Relaxed crystal structures

ScSn3Bi5 (P-6m2), relaxed in r2SCAN+rVV10:
{"group": "P-6m2", "cell": {"a": 4.812, "c": 13.858}, "sites": [["Sc", "1a", 0, 0, 0], ["Sn", "1c", "1/3", "2/3", 0], ["Sn", "2i", "2/3", "1/3", 0.1334], ["Bi", "1f", "2/3", "1/3", 0.5], ["Bi", "2g", 0, 0, 0.2439], ["Bi", "2h", "1/3", "2/3", 0.3708]]}

ScSn3Bi5 (Pm), relaxed in r2SCAN+rVV10:
{"group": "Pm", "cell": {"a": 7.656, "b": 4.399, "c": 8.812, "beta": 106.77}, "sites": [["Sc", "1a", 0, 0, 0], ["Bi", "1a", 0.4, 0, 0.176], ["Bi", "1b", 0.8779, 0.5, 0.1896], ["Bi", "1a", 0.5853, 0, 0.8444], ["Bi", "1b", 0.1163, 0.5, 0.8107], ["Sn", "1a", 0.788, 0, 0.3927], ["Sn", "1b", 0.2816, 0.5, 0.3579], ["Sn", "1a", 0.2121, 0, 0.5985], ["Bi", "1b", 0.7025, 0.5, 0.6479]]}

ScSn3Bi5 (P3m1), relaxed in r2SCAN+rVV10:
{"group": "P3m1", "cell": {"a": 4.521, "c": 34.183}, "sites": [["Sn", "1c", "2/3", "1/3", 0], ["Bi", "1b", "1/3", "2/3", 0.0472], ["Sc", "1a", 0, 0, 0.0962], ["Bi", "1c", "2/3", "1/3", 0.1434], ["Sc", "1a", 0, 0, 0.1975], ["Bi", "1b", "1/3", "2/3", 0.2368], ["Sn", "1b", "1/3", "2/3", 0.3201], ["Sn", "1c", "2/3", "1/3", 0.3489], ["Sn", "1c", "2/3", "1/3", 0.4319], ["Sn", "1b", "1/3", "2/3", 0.4611], ["Sn", "1b", "1/3", "2/3", 0.5434], ["Bi", "1a", 0, 0, 0.583], ["Bi", "1c", "2/3", "1/3", 0.6561], ["Bi", "1b", "1/3", "2/3", 0.7031], ["Bi", "1a", 0, 0, 0.7733], ["Bi", "1c", "2/3", "1/3", 0.8205], ["Bi", "1b", "1/3", "2/3", 0.8895], ["Bi", "1a", 0, 0, 0.9369]]}

ScSn3Bi5 (P4/nmm), relaxed in r2SCAN+rVV10:
{"group": "P4/nmm", "origin": 1, "cell": {"a": 4.347, "c": 28.148}, "sites": [["Sn", "2a", 0, 0, 0], ["Sc", "2c", 0, 0.5, 0.0852], ["Bi", "2c", 0, 0.5, 0.1989], ["Sn", "2c", 0, 0.5, 0.3088], ["Bi", "2c", 0, 0.5, 0.4294], ["Bi", "2c", 0, 0.5, 0.5425], ["Bi", "2c", 0, 0.5, 0.6709], ["Sn", "2c", 0, 0.5, 0.7794], ["Bi", "2c", 0, 0.5, 0.8948]]}

ScSn3Bi5 (P3m1), relaxed in r2SCAN+rVV10:
{"group": "P3m1", "cell": {"a": 4.502, "c": 137.33}, "sites": [["Sn", "1c", "2/3", "1/3", 0], ["Bi", "1b", "1/3", "2/3", 0.0118], ["Sc", "1a", 0, 0, 0.024], ["Bi", "1c", "2/3", "1/3", 0.036], ["Sc", "1a", 0, 0, 0.0485], ["Bi", "1b", "1/3", "2/3", 0.0605], ["Sc", "1a", 0, 0, 0.0728], ["Bi", "1c", "2/3", "1/3", 0.085], ["Sc", "1a", 0, 0, 0.0973], ["Bi", "1b", "1/3", "2/3", 0.1096], ["Sc", "1a", 0, 0, 0.1219], ["Bi", "1c", "2/3", "1/3", 0.1342], ["Sc", "1a", 0, 0, 0.1464], ["Bi", "1b", "1/3", "2/3", 0.1587], ["Sc", "1a", 0, 0, 0.1711], ["Bi", "1c", "2/3", "1/3", 0.1831], ["Sc", "1a", 0, 0, 0.1962], ["Bi", "1b", "1/3", "2/3", 0.2064], ["Sn", "1b", "1/3", "2/3", 0.2271], ["Sn", "1c", "2/3", "1/3", 0.2345], ["Sn", "1c", "2/3", "1/3", 0.2551], ["Sn", "1b", "1/3", "2/3", 0.2625], ["Sn", "1b", "1/3", "2/3", 0.283], ["Sn", "1a", 0, 0, 0.2903], ["Sn", "1a", 0, 0, 0.3108], ["Sn", "1c", "2/3", "1/3", 0.3182], ["Sn", "1c", "2/3", "1/3", 0.3387], ["Sn", "1b", "1/3", "2/3", 0.346], ["Sn", "1b", "1/3", "2/3", 0.3665], ["Sn", "1a", 0, 0, 0.3739], ["Sn", "1a", 0, 0, 0.3944], ["Sn", "1c", "2/3", "1/3", 0.4017], ["Sn", "1c", "2/3", "1/3", 0.4223], ["Sn", "1b", "1/3", "2/3", 0.4296], ["Sn", "1b", "1/3", "2/3", 0.4501], ["Sn", "1a", 0, 0, 0.4574], ["Sn", "1a", 0, 0, 0.478], ["Sn", "1c", "2/3", "1/3", 0.4853], ["Sn", "1c", "2/3", "1/3", 0.5059], ["Sn", "1b", "1/3", "2/3", 0.5132], ["Sn", "1b", "1/3", "2/3", 0.5337], ["Bi", "1a", 0, 0, 0.5436], ["Bi", "1c", "2/3", "1/3", 0.562], ["Bi", "1b", "1/3", "2/3", 0.5738], ["Bi", "1a", 0, 0, 0.5915], ["Bi", "1c", "2/3", "1/3", 0.6033], ["Bi", "1b", "1/3", "2/3", 0.6209], ["Bi", "1a", 0, 0, 0.6327], ["Bi", "1c", "2/3", "1/3", 0.6503], ["Bi", "1b", "1/3", "2/3", 0.662], ["Bi", "1a", 0, 0, 0.6796], ["Bi", "1c", "2/3", "1/3", 0.6914], ["Bi", "1b", "1/3", "2/3", 0.7089], ["Bi", "1a", 0, 0, 0.7207], ["Bi", "1c", "2/3", "1/3", 0.7382], ["Bi", "1b", "1/3", "2/3", 0.75], ["Bi", "1a", 0, 0, 0.7676], ["Bi", "1c", "2/3", "1/3", 0.7794], ["Bi", "1b", "1/3", "2/3", 0.7969], ["Bi", "1a", 0, 0, 0.8087], ["Bi", "1c", "2/3", "1/3", 0.8262], ["Bi", "1b", "1/3", "2/3", 0.838], ["Bi", "1a", 0, 0, 0.8555], ["Bi", "1c", "2/3", "1/3", 0.8673], ["Bi", "1b", "1/3", "2/3", 0.8848], ["Bi", "1a", 0, 0, 0.8966], ["Bi", "1c", "2/3", "1/3", 0.9141], ["Bi", "1b", "1/3", "2/3", 0.9259], ["Bi", "1a", 0, 0, 0.9433], ["Bi", "1c", "2/3", "1/3", 0.9551], ["Bi", "1b", "1/3", "2/3", 0.9723], ["Bi", "1a", 0, 0, 0.9842]]}

ScSn3Bi5 (P3m1), relaxed in r2SCAN+rVV10:
{"group": "P3m1", "cell": {"a": 4.489, "c": 34.796}, "sites": [["Bi", "1a", 0, 0, 0], ["Sn", "1c", "2/3", "1/3", 0.0394], ["Sn", "1c", "2/3", "1/3", 0.1221], ["Sn", "1b", "1/3", "2/3", 0.1587], ["Sc", "1a", 0, 0, 0.2074], ["Bi", "1c", "2/3", "1/3", 0.2515], ["Sc", "1b", "1/3", "2/3", 0.3013], ["Bi", "1a", 0, 0, 0.3419], ["Sn", "1a", 0, 0, 0.4239], ["Sn", "1c", "2/3", "1/3", 0.4526], ["Sn", "1c", "2/3", "1/3", 0.5335], ["Bi", "1b", "1/3", "2/3", 0.573], ["Bi", "1a", 0, 0, 0.6462], ["Bi", "1c", "2/3", "1/3", 0.6929], ["Bi", "1b", "1/3", "2/3", 0.7634], ["Bi", "1a", 0, 0, 0.8102], ["Bi", "1c", "2/3", "1/3", 0.8804], ["Bi", "1b", "1/3", "2/3", 0.9272]]}

ScSn3Bi5 (P4/nmm), relaxed in r2SCAN+rVV10:
{"group": "P4/nmm", "origin": 1, "cell": {"a": 4.401, "c": 112.821}, "sites": [["Bi", "2c", 0, 0.5, 0.013], ["Sc", "2c", 0, 0.5, 0.0392], ["Bi", "2c", 0, 0.5, 0.0654], ["Sc", "2c", 0, 0.5, 0.0914], ["Bi", "2c", 0, 0.5, 0.1191], ["Sn", "2c", 0, 0.5, 0.1464], ["Bi", "2c", 0, 0.5, 0.1763], ["Sn", "2c", 0, 0.5, 0.2033], ["Bi", "2c", 0, 0.5, 0.2321], ["Sn", "2c", 0, 0.5, 0.2593], ["Bi", "2c", 0, 0.5, 0.2871], ["Sn", "2c", 0, 0.5, 0.3148], ["Bi", "2c", 0, 0.5, 0.3422], ["Sn", "2c", 0, 0.5, 0.3699], ["Bi", "2c", 0, 0.5, 0.3977], ["Sn", "2c", 0, 0.5, 0.4251], ["Bi", "2c", 0, 0.5, 0.4536], ["Bi", "2c", 0, 0.5, 0.482], ["Bi", "2c", 0, 0.5, 0.5123], ["Bi", "2c", 0, 0.5, 0.5413], ["Bi", "2c", 0, 0.5, 0.5717], ["Sn", "2c", 0, 0.5, 0.5994], ["Bi", "2c", 0, 0.5, 0.6286], ["Sn", "2c", 0, 0.5, 0.6561], ["Bi", "2c", 0, 0.5, 0.6848], ["Sn", "2c", 0, 0.5, 0.7124], ["Bi", "2c", 0, 0.5, 0.74], ["Sn", "2c", 0, 0.5, 0.7684], ["Bi", "2c", 0, 0.5, 0.7955], ["Sn", "2c", 0, 0.5, 0.8245], ["Bi", "2c", 0, 0.5, 0.8516], ["Sn", "2c", 0, 0.5, 0.88], ["Bi", "2c", 0, 0.5, 0.9078], ["Sc", "2c", 0, 0.5, 0.9344], ["Bi", "2c", 0, 0.5, 0.9606], ["Sc", "2c", 0, 0.5, 0.9868]]}

ScSn3Bi5 (P1), relaxed in r2SCAN+rVV10:
{"group": "P1", "cell": {"a": 6.577, "b": 7.279, "c": 7.312, "alpha": 113.62, "beta": 116.74, "gamma": 90.11}, "sites": [["Sc", "1a", 0, 0, 0], ["Sn", "1a", 0.5286, 0.7386, 0.6145], ["Sn", "1a", 0.6524, 0.2488, 0.8568], ["Sn", "1a", 0.9071, 0.2529, 0.3814], ["Bi", "1a", 0.0662, 0.7164, 0.5993], ["Bi", "1a", 0.1882, 0.2547, 0.8415], ["Bi", "1a", 0.3297, 0.73, 0.1471], ["Bi", "1a", 0.4694, 0.2732, 0.4101], ["Bi", "1a", 0.7956, 0.7195, 0.1246]]}
